Relaxed surfaces of LuGaO3 (P63cm)

Miller indices refer to the conventional cell with roughly a = 5.9 Å, c = 11.6 Å. A slab's termination, or an adsorbate's site, needn't be the most stable one. Unless it was free, the lattice is the bulk crystal's, which may come from another functional.

A (11-20) slab (24 Ga, 24 Lu and 72 O atoms), relaxed in r2SCAN+rVV10:
120
Lattice="10.2737 0 0 0 11.6217 0 0 0 26.4626" pbc="T T F"
O 0 1.501 7.638
O 3.53 1.366 7.825
O 6.744 1.366 7.825
O 3.315 4.942 7.774
O 6.959 4.942 7.774
O 0 5.068 7.909
Ga 3.423 3.16 8.109
Ga 6.851 3.16 8.109
Ga 0 3.278 8.096
Lu 5.137 0.083 8.805
Lu 1.678 0.623 8.82
Lu 8.596 0.623 8.82
Lu 1.748 6.244 8.814
Lu 8.526 6.244 8.814
Lu 5.137 5.676 8.863
O 1.714 8.607 8.903
O 8.56 8.607 8.903
O 1.708 2.987 9.002
O 8.566 2.987 9.002
O 5.137 3.392 9.019
O 5.137 9.434 8.951
O 0 10.92 9.514
O 3.643 7.045 9.645
O 6.631 7.045 9.645
Ga 0 8.955 9.656
Ga 3.417 9.011 9.672
Ga 6.857 9.011 9.672
O 3.197 10.959 9.772
O 7.077 10.959 9.772
O 0 6.968 9.913
O 5.137 1.246 10.628
O 1.887 5.091 10.708
O 8.387 5.091 10.708
O 1.548 1.288 10.886
O 8.726 1.288 10.886
Ga 1.722 3.204 10.915
Ga 5.137 3.164 10.934
Ga 8.552 3.204 10.915
O 5.137 5.061 10.99
Lu 3.407 0.421 11.747
Lu 6.867 0.421 11.747
Lu 0 5.828 11.749
Lu 3.438 6.341 11.742
Lu 6.836 6.341 11.742
O 3.42 8.778 11.695
O 6.854 8.778 11.695
O 0 9.251 11.679
Lu 0 11.569 11.732
O 3.425 2.929 11.817
O 6.849 2.929 11.817
O 0 3.494 11.809
O 5.137 10.872 12.543
Ga 5.137 9.003 12.65
O 1.571 7.09 12.654
O 8.703 7.09 12.654
Ga 1.711 8.982 12.655
Ga 8.563 8.982 12.655
O 1.841 10.861 12.828
O 8.433 10.861 12.828
O 5.137 7.121 12.926
O 0 1.31 13.536
O 3.296 5.05 13.634
O 6.978 5.05 13.634
O 3.566 1.279 13.809
O 6.708 1.279 13.809
Ga 0 3.192 13.813
Ga 3.426 3.172 13.807
Ga 6.847 3.172 13.807
O 0 5.061 13.92
O 1.712 8.74 14.646
O 8.562 8.74 14.646
Lu 5.137 0.018 14.713
Lu 1.699 0.531 14.721
Lu 8.574 0.531 14.721
Lu 5.137 5.758 14.73
Lu 1.73 6.232 14.716
Lu 8.544 6.232 14.716
O 5.137 9.305 14.654
O 1.717 2.967 14.768
O 8.557 2.967 14.768
O 5.137 3.44 14.783
Ga 0 8.975 15.528
Ga 3.415 9.015 15.548
Ga 6.859 9.015 15.548
O 0 10.872 15.472
O 3.589 7.099 15.577
O 6.684 7.099 15.577
O 0 7.057 15.834
O 3.25 10.902 15.755
O 7.024 10.902 15.755
O 5.137 1.157 16.549
O 1.94 5.148 16.691
O 8.333 5.148 16.691
O 1.494 1.234 16.818
O 8.779 1.234 16.818
Ga 5.137 3.144 16.806
Ga 1.72 3.2 16.791
Ga 8.554 3.2 16.791
O 5.137 5.11 16.949
O 0 9.203 17.444
O 0 3.623 17.512
O 3.429 8.798 17.461
O 6.845 8.798 17.461
Lu 3.389 0.433 17.649
Lu 6.885 0.433 17.649
O 3.423 2.796 17.56
O 6.851 2.796 17.56
Lu 3.459 6.434 17.643
Lu 6.814 6.434 17.643
Lu 0 11.487 17.599
Lu 0 5.894 17.658
Ga 1.714 8.971 18.354
Ga 8.559 8.971 18.354
Ga 5.137 9.089 18.367
O 1.607 7.177 18.638
O 8.667 7.177 18.638
O 5.137 10.878 18.554
O 1.822 10.753 18.689
O 8.452 10.753 18.689
O 5.137 7.312 18.825

A (21-30) slab (36 Ga, 36 Lu and 108 O atoms), relaxed in r2SCAN+rVV10 with the first 76 atoms held:
180
Lattice="11.6217 0 0 0 15.6934 0 0 0 27.7637" pbc="T T F"
O 3.462 1.121 11.674
Lu 5.797 1.121 11.674
O 9.273 1.121 11.674
Lu 11.608 1.121 11.674
Ga 8.997 6.351 11.669
Ga 3.186 11.584 11.679
O 7.102 6.385 11.845
O 5.066 11.616 11.843
O 5.066 8.35 12.209
O 7.102 2.825 12.264
Ga 8.997 2.994 12.323
Ga 3.186 8.224 12.318
Lu 0.484 13.451 12.321
O 2.951 13.451 12.321
Lu 6.295 13.451 12.321
O 8.762 13.451 12.321
O 10.877 3.152 12.377
O 1.292 8.089 12.435
O 5.066 4.695 12.912
O 7.102 15.451 12.854
Ga 3.186 4.853 12.967
O 1.292 5.022 13.025
Lu 0.484 10.089 12.968
O 2.951 10.089 12.968
Lu 6.295 10.089 12.968
O 8.762 10.089 12.968
Ga 8.997 15.316 12.972
O 10.877 15.19 13.081
O 1.292 1.462 13.445
O 10.877 11.924 13.447
Ga 3.186 1.496 13.621
O 3.462 6.726 13.616
Lu 5.797 6.726 13.616
O 9.273 6.726 13.616
Lu 11.608 6.726 13.616
Ga 8.997 11.956 13.611
O 5.066 1.527 13.784
O 7.102 11.99 13.786
O 7.102 8.43 14.206
O 5.066 13.955 14.15
Lu 0.484 3.363 14.263
O 2.951 3.363 14.263
Lu 6.295 3.363 14.263
O 8.762 3.363 14.263
Ga 8.997 8.599 14.264
O 10.877 8.756 14.319
Ga 3.186 13.829 14.259
O 1.292 13.694 14.377
O 7.102 5.363 14.796
Lu 0.484 0 14.91
O 2.951 0 14.91
Lu 6.295 0 14.91
O 8.762 0 14.91
Ga 8.997 5.227 14.913
O 5.066 10.3 14.854
Ga 3.186 10.457 14.908
O 10.877 5.101 15.022
O 1.292 10.627 14.967
O 10.877 1.836 15.388
O 1.292 7.067 15.386
Ga 8.997 1.867 15.552
Ga 3.186 7.1 15.562
O 3.462 12.331 15.557
Lu 5.797 12.331 15.557
O 9.273 12.331 15.557
Lu 11.608 12.331 15.557
O 7.102 1.901 15.728
O 5.066 7.132 15.726
O 5.066 3.866 16.092
O 7.102 14.034 16.147
Ga 3.186 3.74 16.201
Lu 0.484 8.968 16.204
O 2.951 8.968 16.204
Lu 6.295 8.968 16.204
O 8.762 8.968 16.204
Ga 8.997 14.204 16.206
O 1.445 0.351 7.615
O 5.079 0.473 7.897
Ga 3.251 0.537 8.073
O 4.974 12.817 8.349
O 1.385 12.602 8.449
O 8.677 2.022 8.567
Lu 0.575 2.169 8.564
Lu 6.39 2.179 8.577
O 2.891 2.299 8.593
Ga 3.183 12.788 8.666
O 7.243 4.173 8.948
O 1.359 9.459 9.04
O 10.846 3.834 9.1
O 4.968 9.21 9.056
Lu 6.238 14.511 9.118
Lu 0.646 14.585 9.097
Ga 9.025 3.746 9.245
O 8.642 14.533 9.233
O 3.004 14.637 9.234
Ga 3.167 9.379 9.294
O 10.972 0.671 9.525
O 1.462 5.944 9.573
Ga 9.006 0.596 9.731
Lu 0.069 11.21 9.733
O 3.424 11.242 9.841
Lu 5.72 11.205 9.775
O 6.994 0.712 9.929
O 5.028 6.068 9.92
O 9.417 11.234 9.922
Ga 3.237 5.995 9.999
O 5.123 2.74 10.239
O 7.037 12.843 10.305
O 10.979 13.284 10.348
Ga 3.206 2.645 10.403
Lu 0.592 7.835 10.393
Lu 6.292 7.883 10.398
Ga 9.02 13.039 10.353
O 1.254 2.501 10.534
O 2.943 7.887 10.488
O 8.662 7.885 10.527
Lu 0.419 4.523 10.947
O 7.044 9.895 10.875
Lu 6.318 4.529 10.951
Ga 9.024 9.693 10.989
O 5.085 14.762 10.98
O 2.984 4.418 11.1
O 8.813 4.464 11.077
O 10.982 9.527 11.078
Ga 3.203 14.964 11.123
O 1.302 15.117 11.1
O 10.904 6.348 11.458
O 1.275 11.553 11.494
O 10.882 14.377 16.268
O 1.271 3.592 16.367
O 7.112 10.982 16.718
O 2.931 5.63 16.814
O 8.712 5.672 16.785
Ga 9.015 10.809 16.755
O 5.154 0.152 16.875
Ga 3.193 0.385 16.892
O 1.219 0.604 16.927
Lu 0.505 5.563 16.935
Lu 6.221 5.566 16.946
O 10.892 10.702 16.954
O 3.575 2.196 17.321
O 10.905 7.411 17.286
O 9.237 2.201 17.385
O 1.143 12.697 17.35
Lu 5.851 2.217 17.488
Lu 11.524 2.242 17.462
Ga 8.984 7.448 17.461
Ga 3.14 12.751 17.537
O 7.04 7.525 17.691
O 5.112 12.742 17.742
Ga 8.948 4.093 17.881
O 5.142 9.607 18.035
O 8.778 14.534 18.045
O 2.815 14.56 17.991
O 7.165 3.925 18.122
O 10.734 4.241 18.146
Ga 3.161 9.499 18.127
Lu 6.395 14.538 18.14
Lu 0.447 14.613 18.12
O 1.185 9.196 18.274
Ga 8.968 0.701 18.581
Ga 3.167 6.349 18.633
O 2.782 11.245 18.644
O 8.799 11.15 18.643
O 7.159 0.838 18.783
O 4.964 5.962 18.773
Lu 0.404 11.202 18.783
Lu 6.453 11.25 18.762
O 10.768 0.647 18.877
O 1.357 6.222 18.941
Ga 9.076 13.001 19.221
O 9.309 7.789 19.272
Lu 11.558 7.849 19.292
Lu 5.737 7.984 19.309
O 3.517 8.081 19.295
O 10.87 13.064 19.363
O 7.288 13.095 19.634
Ga 8.995 9.558 19.79
O 7.154 9.543 20.073
O 10.798 9.812 20.122

A (10-10) slab (12 Ga, 12 Lu and 36 O atoms), relaxed in r2SCAN+rVV10:
60
Lattice="5.9316 0 0 0 11.6217 0 0 0 24.099" pbc="T T F"
O 1.733 4.96 7.664
O 4.199 10.771 7.664
O 2.023 1.346 7.809
O 3.909 7.157 7.809
Lu 5.859 0.562 7.912
O 5.795 2.838 7.908
Lu 0.073 6.373 7.912
O 0.136 8.649 7.908
Ga 1.714 3.155 8.019
Ga 4.218 8.966 8.019
Lu 2.944 0.017 9.362
O 5.11 5.124 9.437
Lu 2.988 5.828 9.362
O 0.821 10.935 9.437
Ga 4.885 3.194 9.5
O 2.958 3.476 9.546
Ga 1.047 9.005 9.5
O 2.974 9.287 9.546
O 4.722 1.248 9.558
O 1.21 7.058 9.558
O 2.043 1.304 11.024
O 3.889 7.115 11.024
Lu 5.923 0.47 11.246
O 5.899 2.979 11.18
Ga 1.958 3.201 11.228
Lu 0.009 6.281 11.246
O 0.032 8.789 11.18
Ga 3.973 9.012 11.228
O 1.896 5.075 11.333
O 4.036 10.885 11.333
O 4.861 5.075 12.766
O 1.07 10.885 12.766
Lu 2.957 0.47 12.853
O 2.934 2.979 12.919
Ga 4.924 3.201 12.871
Lu 2.975 6.281 12.853
O 2.998 8.789 12.919
Ga 1.008 9.012 12.871
O 5.009 1.304 13.075
O 0.923 7.115 13.075
O 1.756 1.248 14.541
O 4.175 7.058 14.541
Ga 1.919 3.194 14.599
O 5.924 3.476 14.553
Ga 4.012 9.005 14.599
O 0.008 9.287 14.553
Lu 5.91 0.017 14.737
O 2.145 5.124 14.662
Lu 0.022 5.828 14.737
O 3.787 10.935 14.662
Ga 4.679 3.155 16.08
Ga 1.252 8.966 16.08
Lu 2.893 0.562 16.187
O 2.829 2.838 16.191
Lu 3.039 6.373 16.187
O 3.102 8.649 16.191
O 4.988 1.346 16.29
O 0.943 7.157 16.29
O 4.698 4.96 16.435
O 1.233 10.771 16.435

A (11-20) slab (36 Ga, 36 Lu and 108 O atoms), relaxed in r2SCAN+rVV10 with the first 60 atoms held:
180
Lattice="10.2737 0 0 0 11.6217 0 0 0 32.3942" pbc="T T F"
O 0 1.292 13.552
O 3.276 5.066 13.64
O 6.998 5.066 13.64
Ga 0 3.186 13.731
Ga 3.42 3.186 13.723
Ga 6.854 3.186 13.723
O 3.575 1.292 13.813
O 6.698 1.292 13.813
O 0 5.066 13.897
Lu 1.712 0.484 14.714
Lu 8.561 0.484 14.714
O 1.712 2.951 14.714
O 8.561 2.951 14.714
O 5.137 3.462 14.714
Lu 5.137 5.797 14.714
Lu 1.712 6.295 14.714
Lu 8.561 6.295 14.714
O 1.712 8.762 14.714
O 8.561 8.762 14.714
O 5.137 9.273 14.714
Lu 5.137 11.608 14.714
O 0 10.877 15.531
O 3.575 7.102 15.616
O 6.698 7.102 15.616
Ga 0 8.997 15.698
Ga 3.42 8.997 15.705
Ga 6.854 8.997 15.705
O 3.276 10.877 15.789
O 6.998 10.877 15.789
O 0 7.102 15.877
O 5.137 1.292 16.517
O 1.861 5.066 16.605
O 8.413 5.066 16.605
Ga 1.717 3.186 16.689
Ga 5.137 3.186 16.696
Ga 8.557 3.186 16.689
O 1.562 1.292 16.778
O 8.712 1.292 16.778
O 5.137 5.066 16.863
Lu 3.425 0.484 17.68
Lu 6.849 0.484 17.68
O 3.425 2.951 17.68
O 6.849 2.951 17.68
O 0 3.462 17.68
Lu 0 5.797 17.68
Lu 3.425 6.295 17.68
Lu 6.849 6.295 17.68
O 3.425 8.762 17.68
O 6.849 8.762 17.68
O 0 9.273 17.68
Lu 0 11.608 17.68
O 5.137 10.877 18.497
O 1.562 7.102 18.582
O 8.712 7.102 18.582
Ga 1.717 8.997 18.671
Ga 5.137 8.997 18.663
Ga 8.557 8.997 18.671
O 5.137 7.102 18.843
O 1.861 10.877 18.754
O 8.413 10.877 18.754
O 0 1.501 7.634
O 3.53 1.37 7.822
O 6.744 1.37 7.822
O 3.315 4.95 7.773
O 6.959 4.95 7.773
O 0 5.072 7.907
Ga 3.422 3.166 8.095
Ga 6.851 3.166 8.095
Ga 0 3.281 8.079
Lu 5.137 0.083 8.806
Lu 1.678 0.622 8.821
Lu 8.596 0.622 8.821
Lu 1.748 6.257 8.817
Lu 8.526 6.257 8.817
Lu 5.137 5.687 8.869
O 1.715 8.618 8.93
O 8.559 8.618 8.93
O 1.707 2.989 8.986
O 8.566 2.989 8.986
O 5.137 3.397 9.005
O 5.137 9.437 8.977
O 0 10.926 9.522
O 3.642 7.05 9.653
O 6.632 7.05 9.653
Ga 0 8.96 9.69
Ga 3.418 9.018 9.705
Ga 6.856 9.018 9.705
O 3.199 10.967 9.779
O 7.075 10.967 9.779
O 0 6.972 9.914
O 5.137 1.246 10.63
O 1.884 5.098 10.707
O 8.389 5.098 10.707
O 1.549 1.294 10.885
O 8.724 1.294 10.885
Ga 1.721 3.21 10.887
Ga 5.137 3.168 10.908
Ga 8.553 3.21 10.887
O 5.137 5.063 10.992
Lu 3.432 6.355 11.748
Lu 6.841 6.355 11.748
O 3.423 8.789 11.727
O 6.851 8.789 11.727
O 0 9.261 11.711
Lu 0 11.57 11.735
Lu 3.41 0.418 11.751
Lu 6.864 0.418 11.751
O 3.424 2.935 11.782
O 6.85 2.935 11.782
O 0 3.492 11.777
Lu 0 5.841 11.752
O 5.137 10.874 12.575
O 1.566 7.109 12.659
O 8.708 7.109 12.659
Ga 1.711 8.994 12.718
Ga 5.137 9.001 12.714
Ga 8.562 8.994 12.718
O 1.846 10.87 12.829
O 8.428 10.87 12.829
O 5.137 7.117 12.921
O 0 1.306 19.473
O 3.291 5.059 19.566
O 6.983 5.059 19.566
O 3.571 1.298 19.736
O 6.703 1.298 19.736
Ga 0 3.19 19.68
Ga 3.425 3.184 19.676
Ga 6.848 3.184 19.676
O 0 5.063 19.819
Lu 5.137 0.03 20.642
Lu 1.704 0.544 20.646
Lu 8.569 0.544 20.646
Lu 1.727 6.229 20.643
Lu 8.547 6.229 20.643
O 1.713 8.746 20.612
O 8.561 8.746 20.612
O 5.137 9.303 20.617
O 1.714 2.978 20.667
O 8.559 2.978 20.667
O 5.137 3.45 20.683
Lu 5.137 5.759 20.659
O 0 10.874 21.403
O 3.587 7.105 21.509
O 6.686 7.105 21.509
Ga 0 8.979 21.486
Ga 3.416 9.021 21.508
Ga 6.858 9.021 21.508
O 3.253 10.909 21.688
O 7.021 10.909 21.688
O 0 7.057 21.765
O 5.137 1.161 22.481
O 1.938 5.157 22.615
O 8.336 5.157 22.615
O 1.495 1.24 22.741
O 8.779 1.24 22.741
Ga 5.137 3.149 22.704
Ga 1.719 3.207 22.689
Ga 8.555 3.207 22.689
O 5.137 5.115 22.872
O 0 3.627 23.417
O 3.43 8.8 23.408
O 6.844 8.8 23.408
O 0 9.208 23.389
O 3.422 2.807 23.464
O 6.852 2.807 23.464
Lu 0 11.498 23.525
Lu 3.389 0.446 23.578
Lu 6.885 0.446 23.578
Lu 0 5.894 23.588
Lu 3.459 6.432 23.573
Lu 6.815 6.432 23.573
Ga 1.714 8.976 24.299
Ga 8.559 8.976 24.299
Ga 5.137 9.092 24.315
O 5.137 10.883 24.487
O 1.607 7.181 24.572
O 8.667 7.181 24.572
O 1.822 10.761 24.621
O 8.452 10.761 24.621
O 5.137 7.312 24.76
